Relaxed structures from a DFT study of Fe on Si's site at the 90° Shockley partial in Si (Fd-3m)

They can include metastable forms and reference structures, such as a clean host or a free molecule. Learned potentials proposed many of the starting structures, and made any amorphous part.

The defect in the dipole's cell (FeSi575, net moment 2 μB), relaxed in r2SCAN:
576
Lattice="18.8602 -18.9094 0.0129 21.0645 18.9094 -0.0214 0 0 15.3992" pbc="T T T"
Si 19.637 -16.15 0.012
Si 21.825 -15.348 0.016
Si 15.061 -13.007 0.01
Si 21.737 -12.99 0.012
Si 17.285 -12.208 0.013
Si 23.922 -12.16 0.012
Si 10.547 -9.873 0.015
Si 17.259 -9.842 0.012
Si 23.9 -9.817 0.011
Si 19.486 -9.054 0.012
Si 19.52 -6.694 0.014
Si 26.133 -6.696 0.009
Si 8.26 -5.885 0.008
Si 15.071 -5.899 0.007
Si 21.749 -5.902 0.013
Si 28.345 -5.934 0.032
Si 15.171 -3.531 0.007
Si 21.856 -3.544 0.017
Si 3.679 -2.759 0.014
Si 17.446 -2.757 0.009
Si 24.091 -2.752 0.014
Si 17.746 -0.407 0.018
Si 24.396 -0.405 -0.006
Si 1.077 0.396 0.016
Si 19.987 0.397 0.003
Si 20.261 2.747 0.012
Si 26.993 2.715 0.006
Si 33.992 2.689 0
Si 7.339 2.792 0
Si 13.744 2.895 0.018
Si 29.311 3.414 0.048
Si 22.511 3.543 0.015
Si 36.206 3.537 -0.006
Si 15.954 3.606 0.009
Si 29.355 5.816 0.023
Si 16.015 5.941 0.007
Si 22.618 5.901 0.009
Si 31.601 6.632 -0.002
Si 18.226 6.71 0.004
Si 24.862 6.677 0.013
Si 24.893 9.044 0.004
Si 18.248 9.056 0
Si 13.841 9.847 0.007
Si 20.456 9.849 -0.003
Si 27.129 9.823 0.012
Si 13.814 12.189 0.025
Si 20.422 12.204 -0.011
Si 27.104 12.2 -0.002
Si 22.631 12.994 -0.01
Si 22.535 15.353 -0.017
Si 28.4 -3.592 0.053
Si 30.604 -2.838 0.142
Si 3.345 -0.399 0.073
Si 7.629 0.428 0.069
Si 13.351 0.612 0.266
Si 31.119 -0.606 0.736
Si 11.136 0.617 1.256
Si 33.335 -0.606 1.67
Si 11.721 -3.425 1.806
Si 10.578 2.868 1.76
Si 16.314 -16.15 1.929
Si 18.516 -15.348 1.936
Si 18.418 -12.992 1.935
Si 25.023 -12.959 1.923
Si 13.892 -12.26 1.935
Si 20.626 -12.2 1.935
Si 13.891 -9.867 1.929
Si 20.596 -9.843 1.934
Si 27.187 -9.82 1.909
Si 16.131 -9.065 1.939
Si 29.405 -9.099 1.927
Si 9.431 -9.045 1.942
Si 22.804 -9.043 1.937
Si 29.404 -6.781 1.936
Si 16.167 -6.688 1.943
Si 22.834 -6.693 1.938
Si 9.436 -6.639 1.929
Si 18.415 -5.908 1.941
Si 25.049 -5.91 1.932
Si 11.688 -5.826 1.869
Si 25.138 -3.559 1.941
Si 4.834 -3.537 1.944
Si 18.52 -3.544 1.946
Si 33.752 -2.897 1.919
Si 20.772 -2.752 1.94
Si 14.06 -2.701 1.911
Si 21.029 -0.399 1.939
Si 27.581 -0.428 1.946
Si 23.288 0.398 1.912
Si 37.681 0.396 1.874
Si 23.608 2.746 1.939
Si 4.073 2.76 1.93
Si 16.968 2.755 1.94
Si 32.722 3.376 1.925
Si 19.195 3.545 1.94
Si 25.896 3.507 1.949
Si 6.224 3.608 1.904
Si 12.712 3.731 1.922
Si 32.716 5.793 1.919
Si 19.298 5.9 1.931
Si 25.98 5.878 1.938
Si 12.734 6.039 1.929
Si 14.947 6.745 1.927
Si 21.522 6.696 1.933
Si 8.341 6.767 1.863
Si 28.266 9.026 1.937
Si 14.95 9.076 1.928
Si 21.556 9.056 1.926
Si 17.152 9.847 1.923
Si 23.781 9.845 1.927
Si 17.116 12.189 1.914
Si 23.756 12.21 1.919
Si 19.307 12.99 1.912
Si 25.98 13.005 1.923
Si 19.208 15.341 1.897
Si 21.393 16.143 1.903
Si 21.062 18.5 1.901
Si 31.596 -6.014 2.007
Si 27.352 -2.787 1.969
Si 7.058 -2.707 1.954
Si 14.533 -0.372 2.012
Si 4.476 0.413 1.994
Si 16.753 0.401 1.967
Si 30.37 2.642 2.034
Si 28.247 6.626 1.962
Si 31.581 -3.692 2.062
Si 6.79 -0.34 2.104
Si 29.773 0.345 2.355
Si 11.237 -0.341 3.466
Si 34.281 0.341 3.656
Si 9.466 3.683 3.695
Si 26.088 -9.071 3.841
Si 12.776 -9.033 3.846
Si 12.794 -6.633 3.825
Si 10.661 -2.649 3.755
Si 36.58 -0.417 3.767
Si 1.09 0.402 3.826
Si 26.506 0.371 3.838
Si 33.987 2.703 3.819
Si 13.685 2.785 3.83
Si 36.209 3.531 3.827
Si 9.449 6.007 3.765
Si 18.237 9.036 3.845
Si 20.445 9.838 3.849
Si 20.413 12.194 3.838
Si 27.147 12.249 3.846
Si 22.62 12.985 3.84
Si 22.518 15.342 3.83
Si 18.114 16.144 3.825
Si 19.641 -16.148 3.861
Si 21.828 -15.344 3.866
Si 15.064 -13.012 3.854
Si 21.731 -12.993 3.861
Si 17.287 -12.214 3.859
Si 23.923 -12.195 3.857
Si 10.548 -9.873 3.862
Si 23.889 -9.852 3.857
Si 17.262 -9.85 3.859
Si 19.487 -9.061 3.859
Si 19.522 -6.701 3.861
Si 26.092 -6.744 3.855
Si 28.307 -6.043 3.855
Si 15.056 -5.871 3.866
Si 21.746 -5.905 3.862
Si 8.323 -5.805 3.863
Si 28.328 -3.736 3.867
Si 34.826 -3.616 3.863
Si 15.13 -3.493 3.873
Si 21.849 -3.55 3.862
Si 8.311 -3.389 3.853
Si 3.654 -2.767 3.857
Si 24.074 -2.759 3.862
Si 17.424 -2.743 3.874
Si 3.326 -0.407 3.859
Si 17.72 -0.392 3.935
Si 24.289 -0.404 3.857
Si 13.435 0.426 3.906
Si 19.988 0.398 3.897
Si 20.269 2.749 3.867
Si 26.981 2.7 3.897
Si 7.292 2.892 3.856
Si 22.518 3.544 3.865
Si 15.902 3.555 3.859
Si 29.353 5.823 3.918
Si 15.992 5.909 3.854
Si 22.626 5.907 3.857
Si 31.607 6.632 3.853
Si 18.209 6.686 3.854
Si 24.872 6.69 3.859
Si 11.642 6.771 3.852
Si 11.64 9.089 3.858
Si 24.908 9.063 3.851
Si 13.859 9.809 3.867
Si 27.151 9.855 3.857
Si 13.849 12.129 3.889
Si 16.025 12.952 3.851
Si 30.464 -2.875 3.993
Si 29.318 3.427 3.981
Si 7.701 0.602 4.122
Si 29.895 -0.633 4.53
Si 9.905 0.607 5.124
Si 27.701 -0.619 5.571
Si 10.443 2.852 5.629
Si 11.712 -3.435 5.741
Si 33.439 -0.433 5.674
Si 37.706 0.397 5.689
Si 8.354 6.747 5.715
Si 21.106 18.509 5.732
Si 16.299 -16.155 5.778
Si 18.506 -15.357 5.786
Si 18.412 -12.998 5.787
Si 25.02 -12.946 5.796
Si 13.941 -12.207 5.78
Si 20.621 -12.208 5.788
Si 20.587 -9.853 5.788
Si 13.916 -9.832 5.769
Si 27.193 -9.83 5.761
Si 9.43 -9.051 5.789
Si 22.795 -9.061 5.782
Si 29.399 -9.068 5.792
Si 16.152 -9.048 5.782
Si 16.183 -6.681 5.781
Si 22.817 -6.714 5.787
Si 29.399 -6.748 5.798
Si 9.434 -6.648 5.785
Si 31.608 -6.016 5.818
Si 18.428 -5.905 5.786
Si 25.028 -5.945 5.78
Si 11.682 -5.833 5.764
Si 31.59 -3.698 5.847
Si 4.816 -3.551 5.776
Si 25.089 -3.61 5.788
Si 18.535 -3.546 5.787
Si 27.298 -2.903 5.774
Si 20.785 -2.75 5.791
Si 33.71 -2.798 5.76
Si 7.026 -2.709 5.769
Si 14.021 -2.695 5.823
Si 21.07 -0.401 5.811
Si 4.307 0.405 5.815
Si 23.309 0.403 5.806
Si 4.074 2.771 5.78
Si 16.953 2.752 5.79
Si 23.602 2.752 5.797
Si 19.189 3.539 5.788
Si 25.876 3.525 5.802
Si 32.861 3.507 5.779
Si 6.231 3.628 5.799
Si 12.657 3.584 5.757
Si 12.701 5.93 5.765
Si 19.294 5.898 5.782
Si 25.973 5.892 5.791
Si 32.786 5.88 5.771
Si 14.916 6.691 5.782
Si 21.522 6.689 5.782
Si 28.231 6.655 5.819
Si 14.94 9.029 5.789
Si 21.554 9.05 5.774
Si 28.26 9.043 5.791
Si 17.147 9.812 5.771
Si 23.779 9.836 5.776
Si 17.127 12.153 5.761
Si 23.749 12.201 5.766
Si 19.31 12.986 5.763
Si 25.971 12.993 5.767
Si 19.223 15.343 5.751
Si 21.408 16.146 5.757
Si 6.52 -0.374 5.88
Si 16.595 0.409 5.86
Si 30.638 2.679 5.878
Si 14.27 -0.333 5.954
Si 31.262 0.375 6.102
Si 9.811 -0.373 7.31
Si 10.408 -2.681 7.597
Si 36.733 -0.412 7.643
Si 26.801 0.326 7.595
Si 34.529 0.37 7.571
Si 9.462 3.677 7.588
Si 9.44 6 7.643
Si 19.636 -16.15 7.715
Si 21.825 -15.349 7.717
Si 15.072 -12.998 7.711
Si 21.736 -12.991 7.713
Si 17.293 -12.202 7.715
Si 23.921 -12.161 7.713
Si 10.55 -9.869 7.715
Si 17.264 -9.837 7.713
Si 23.899 -9.82 7.71
Si 12.786 -9.055 7.697
Si 19.49 -9.051 7.714
Si 26.106 -9.038 7.687
Si 12.816 -6.668 7.676
Si 19.523 -6.69 7.716
Si 26.13 -6.699 7.703
Si 8.259 -5.885 7.709
Si 15.073 -5.896 7.708
Si 21.752 -5.9 7.715
Si 28.343 -5.935 7.719
Si 28.392 -3.594 7.725
Si 34.821 -3.637 7.657
Si 8.184 -3.51 7.697
Si 15.173 -3.529 7.709
Si 21.859 -3.54 7.719
Si 3.679 -2.757 7.716
Si 17.449 -2.754 7.714
Si 24.094 -2.751 7.712
Si 17.754 -0.405 7.729
Si 24.475 -0.411 7.67
Si 1.074 0.396 7.726
Si 20.001 0.396 7.724
Si 20.264 2.747 7.717
Si 27.034 2.687 7.685
Si 34.019 2.702 7.704
Si 7.337 2.792 7.7
Si 13.743 2.895 7.719
Si 22.514 3.54 7.722
Si 36.226 3.547 7.697
Si 15.952 3.607 7.712
Si 29.369 5.809 7.728
Si 16.014 5.942 7.711
Si 22.619 5.9 7.712
Si 31.611 6.638 7.697
Si 11.643 6.745 7.685
Si 18.225 6.71 7.706
Si 24.863 6.676 7.717
Si 24.892 9.044 7.706
Si 11.642 9.069 7.693
Si 18.248 9.056 7.702
Si 13.852 9.818 7.713
Si 20.455 9.85 7.699
Si 27.128 9.827 7.714
Si 13.836 12.148 7.731
Si 20.422 12.205 7.691
Si 27.103 12.204 7.699
Si 16.027 12.937 7.673
Si 22.63 12.996 7.693
Si 22.536 15.355 7.687
Si 18.113 16.134 7.671
Si 30.612 -2.877 7.794
Si 3.342 -0.398 7.779
Si 7.625 0.428 7.769
Si 29.349 3.4 7.757
Si 13.348 0.613 7.967
Si 31.18 -0.636 8.234
Si 11.133 0.616 8.956
Si 33.346 -0.616 9.314
Si 11.721 -3.425 9.507
Si 10.576 2.868 9.461
Si 16.316 -16.15 9.638
Si 18.518 -15.347 9.641
Si 18.42 -12.99 9.638
Si 25.024 -12.956 9.624
Si 13.896 -12.26 9.635
Si 20.628 -12.198 9.637
Si 13.894 -9.866 9.629
Si 20.599 -9.842 9.636
Si 27.188 -9.813 9.609
Si 16.134 -9.064 9.64
Si 29.402 -9.083 9.63
Si 9.432 -9.045 9.642
Si 22.807 -9.04 9.637
Si 29.4 -6.759 9.638
Si 16.171 -6.686 9.644
Si 22.84 -6.691 9.638
Si 9.436 -6.639 9.629
Si 18.419 -5.906 9.643
Si 25.055 -5.907 9.629
Si 11.688 -5.825 9.569
Si 25.147 -3.559 9.635
Si 4.833 -3.535 9.646
Si 18.529 -3.541 9.649
Si 33.763 -2.902 9.594
Si 27.361 -2.788 9.649
Si 14.059 -2.701 9.612
Si 20.784 -2.75 9.645
Si 27.693 -0.454 9.628
Si 21.086 -0.4 9.645
Si 23.378 0.384 9.616
Si 37.686 0.397 9.612
Si 23.632 2.738 9.635
Si 4.073 2.762 9.632
Si 16.967 2.756 9.641
Si 32.735 3.375 9.623
Si 19.194 3.546 9.641
Si 25.923 3.485 9.633
Si 6.225 3.61 9.605
Si 12.71 3.731 9.623
Si 32.721 5.793 9.616
Si 19.297 5.901 9.632
Si 25.992 5.863 9.63
Si 12.733 6.039 9.631
Si 14.948 6.743 9.636
Si 21.521 6.697 9.633
Si 8.341 6.772 9.564
Si 28.268 9.025 9.635
Si 14.952 9.071 9.642
Si 21.555 9.057 9.627
Si 17.153 9.847 9.625
Si 23.78 9.846 9.627
Si 17.117 12.19 9.617
Si 23.755 12.211 9.621
Si 19.308 12.989 9.616
Si 25.979 13.007 9.625
Si 19.209 15.34 9.603
Si 21.394 16.144 9.61
Si 21.066 18.502 9.624
Si 31.603 -6.029 9.689
Si 31.596 -3.71 9.719
Si 7.057 -2.706 9.655
Si 14.531 -0.373 9.713
Si 4.475 0.414 9.698
Si 16.749 0.402 9.669
Si 30.41 2.58 9.739
Si 28.253 6.624 9.658
Si 6.789 -0.339 9.805
Si 29.94 0.213 9.958
Si 11.234 -0.342 11.164
Si 34.187 0.312 11.37
Si 9.467 3.686 11.396
Si 12.776 -9.035 11.546
Si 26.104 -9.041 11.541
Si 12.794 -6.634 11.525
Si 10.66 -2.649 11.454
Si 36.524 -0.423 11.479
Si 1.095 0.405 11.54
Si 33.969 2.684 11.525
Si 13.685 2.784 11.529
Si 36.196 3.52 11.532
Si 9.449 6.011 11.465
Si 31.607 6.628 11.549
Si 24.877 6.682 11.549
Si 18.236 9.039 11.547
Si 24.911 9.058 11.546
Si 20.412 12.194 11.542
Si 27.147 12.249 11.544
Si 16.018 12.955 11.55
Si 22.619 12.985 11.542
Si 22.517 15.342 11.534
Si 18.102 16.146 11.525
Si 19.645 -16.144 11.565
Si 21.832 -15.338 11.568
Si 15.056 -13.021 11.556
Si 21.738 -12.985 11.562
Si 17.282 -12.219 11.56
Si 23.931 -12.182 11.558
Si 10.549 -9.876 11.561
Si 17.262 -9.852 11.559
Si 23.903 -9.834 11.558
Si 19.488 -9.06 11.56
Si 19.528 -6.699 11.562
Si 26.121 -6.704 11.555
Si 28.336 -5.966 11.56
Si 15.056 -5.872 11.565
Si 21.755 -5.901 11.563
Si 8.323 -5.806 11.562
Si 28.393 -3.631 11.565
Si 34.813 -3.614 11.558
Si 15.131 -3.494 11.573
Si 21.869 -3.545 11.565
Si 8.311 -3.39 11.553
Si 3.653 -2.767 11.56
Si 24.104 -2.756 11.567
Si 17.425 -2.743 11.572
Si 30.54 -2.732 11.574
Si 3.329 -0.406 11.566
Si 17.728 -0.394 11.628
Si 24.401 -0.411 11.575
Si 26.675 0.35 11.578
Si 13.431 0.426 11.604
Si 20.002 0.396 11.583
Si 20.275 2.748 11.562
Si 27.006 2.699 11.592
Si 7.293 2.894 11.556
Si 22.526 3.54 11.555
Si 15.901 3.555 11.56
Si 29.362 5.811 11.605
Si 15.992 5.908 11.559
Si 22.629 5.903 11.553
Si 18.208 6.689 11.554
Si 11.641 6.777 11.552
Si 11.637 9.097 11.557
Si 13.852 9.827 11.573
Si 20.445 9.838 11.55
Si 27.152 9.855 11.554
Si 13.834 12.153 11.598
Si 29.327 3.409 11.66
Si 7.703 0.604 11.821
Fe 29.718 -0.59 12.174
Si 9.907 0.608 12.824
Si 10.444 2.853 13.328
Si 11.711 -3.436 13.439
Si 33.247 -0.474 13.37
Si 37.675 0.39 13.387
Si 8.356 6.754 13.414
Si 21.088 18.508 13.433
Si 16.292 -16.159 13.479
Si 18.501 -15.358 13.487
Si 18.411 -12.999 13.487
Si 25.023 -12.941 13.496
Si 13.921 -12.229 13.48
Si 20.621 -12.205 13.488
Si 13.906 -9.847 13.469
Si 20.592 -9.848 13.487
Si 27.196 -9.821 13.46
Si 9.429 -9.053 13.487
Si 16.143 -9.058 13.481
Si 29.399 -9.054 13.489
Si 22.802 -9.05 13.482
Si 16.179 -6.688 13.479
Si 22.833 -6.7 13.488
Si 29.394 -6.728 13.499
Si 9.434 -6.65 13.484
Si 18.425 -5.909 13.484
Si 25.048 -5.92 13.485
Si 31.579 -5.945 13.508
Si 11.681 -5.835 13.463
Si 4.818 -3.553 13.475
Si 25.135 -3.58 13.496
Si 31.546 -3.597 13.525
Si 18.536 -3.549 13.484
Si 20.788 -2.752 13.486
Si 27.355 -2.837 13.504
Si 33.702 -2.8 13.462
Si 7.027 -2.709 13.468
Si 14.02 -2.696 13.52
Si 27.776 -0.535 13.495
Si 21.077 -0.402 13.495
Si 4.317 0.408 13.516
Si 23.321 0.401 13.482
Si 16.955 2.75 13.487
Si 4.078 2.773 13.48
Si 23.603 2.751 13.49
Si 19.19 3.539 13.482
Si 25.875 3.526 13.491
Si 32.814 3.46 13.478
Si 6.235 3.632 13.499
Si 12.658 3.586 13.455
Si 32.759 5.847 13.472
Si 12.702 5.931 13.462
Si 19.296 5.898 13.478
Si 25.973 5.891 13.485
Si 14.914 6.7 13.483
Si 21.523 6.688 13.477
Si 28.232 6.652 13.505
Si 14.934 9.041 13.492
Si 21.555 9.048 13.472
Si 28.259 9.04 13.484
Si 17.143 9.818 13.472
Si 23.781 9.833 13.472
Si 17.118 12.159 13.462
Si 23.751 12.198 13.464
Si 19.304 12.987 13.463
Si 25.972 12.991 13.467
Si 19.21 15.344 13.452
Si 21.399 16.146 13.458
Si 6.526 -0.374 13.58
Si 14.268 -0.335 13.649
Si 16.593 0.407 13.551
Si 30.571 2.614 13.572
Si 30.981 0.252 13.919
Si 9.814 -0.373 15.01
Si 34.424 0.347 15.243
Si 10.409 -2.682 15.296
Si 36.664 -0.416 15.323
Si 9.464 3.678 15.287
Si 9.441 6.002 15.34
Si 12.782 -9.059 15.396
Si 26.107 -9.035 15.388
Si 12.814 -6.671 15.374
Si 34.801 -3.633 15.37
Si 8.186 -3.511 15.396
Si 26.677 0.369 15.362
Si 11.645 6.746 15.38
Si 11.641 9.07 15.385
Si 16.017 12.943 15.376
Si 18.095 16.136 15.37
